Relaxed crystal structures

MnMoO4 (Cmcm), relaxed in PBE:
{"group": "Cmcm", "cell": {"a": 5.872, "b": 8.781, "c": 6.664}, "sites": [["Mn", "4a", 0, 0, 0], ["Mo", "4c", 0, 0.3525, 0.25], ["O", "8f", 0, 0.2329, 0.0381], ["O", "8g", 0.2554, 0.4697, 0.25]]}

MnPO4 (Cmcm), relaxed in PBE:
{"group": "Cmcm", "cell": {"a": 5.292, "b": 7.802, "c": 6.523}, "sites": [["Mn", "4a", 0, 0, 0], ["P", "4c", 0, 0.3445, 0.25], ["O", "8f", 0, 0.2351, 0.0533], ["O", "8g", 0.2421, 0.4608, 0.25]]}

GdBO2F2 (Cmcm), relaxed in PBE:
{"group": "Cmcm", "cell": {"a": 5.289, "b": 8.36, "c": 7.186}, "sites": [["Gd", "4a", 0, 0, 0], ["B", "4c", 0, 0.3877, 0.25], ["F", "8f", 0, 0.2702, 0.0844], ["O", "8g", 0.2323, 0.4683, 0.25]]}

MnSeO4 (Cmcm), relaxed in PBE:
{"group": "Cmcm", "cell": {"a": 5.628, "b": 8.494, "c": 6.852}, "sites": [["Mn", "4a", 0, 0, 0], ["Se", "4c", 0, 0.3484, 0.25], ["O", "8f", 0, 0.2402, 0.0486], ["O", "8g", 0.2467, 0.4652, 0.25]]}
